Relaxed surfaces of Ir2TeSn (Pmmn)

Miller indices refer to the conventional cell with roughly a = 4.0 Å, b = 5.5 Å, c = 7.0 Å. A slab's termination, or an adsorbate's site, needn't be the most stable one. Unless it was free, the lattice is the bulk crystal's, which may come from another functional.

A (001) slab (8 Ir, 4 Sn and 4 Te atoms), relaxed in r2SCAN:
16
Lattice="4.0477 0 0 0 5.5619 0 0 0 27.0753" pbc="T T F"
Te 1.012 1.39 7.206
Ir 3.036 2.84 8.3
Ir 3.036 5.503 8.3
Sn 1.012 4.171 9.488
Sn 3.036 1.39 10.526
Ir 1.012 0.025 11.831
Ir 1.012 2.756 11.831
Te 3.036 4.171 12.89
Te 1.012 1.39 14.185
Ir 3.036 2.806 15.244
Ir 3.036 5.536 15.244
Sn 1.012 4.171 16.549
Sn 3.036 1.39 17.588
Ir 1.012 0.059 18.775
Ir 1.012 2.722 18.775
Te 3.036 4.171 19.869

A (111) slab (16 Ir, 8 Sn and 8 Te atoms), relaxed in r2SCAN:
32
Lattice="6.8789 0 0 2.3818 7.744 0 0 0 26.2444" pbc="T T F"
Te 5.255 4.904 7.795
Te 1.655 3.842 8.3
Sn 2.618 7.714 8.445
Ir 6.221 2.599 8.744
Ir 7.367 6.167 8.794
Sn 4.1 1.069 8.893
Ir 4.875 6.83 9.607
Ir 1.643 1.762 10.059
Ir 2.677 5.431 10.262
Te 6.187 2.408 11.312
Ir 4.974 4.79 11.52
Sn 7.301 6.196 11.47
Ir 3.629 0.823 11.675
Te 2.762 3.379 11.872
Sn 3.703 7.271 12.043
Ir 5.928 0.431 13.121
Ir 7.296 3.992 13.123
Sn 5.025 4.896 14.201
Te 3.584 1.043 14.372
Ir 2.717 3.6 14.57
Ir 3.754 7.377 14.724
Sn 8.305 5.971 14.774
Te 7.038 2.014 14.933
Ir 6.05 6.736 15.983
Ir 4.703 2.661 16.185
Ir 3.853 5.336 16.637
Sn 2.246 3.353 17.351
Ir 8.239 6 17.45
Ir 7.004 1.824 17.501
Sn 6.11 4.453 17.8
Te 4.691 0.58 17.944
Te 3.472 7.262 18.45
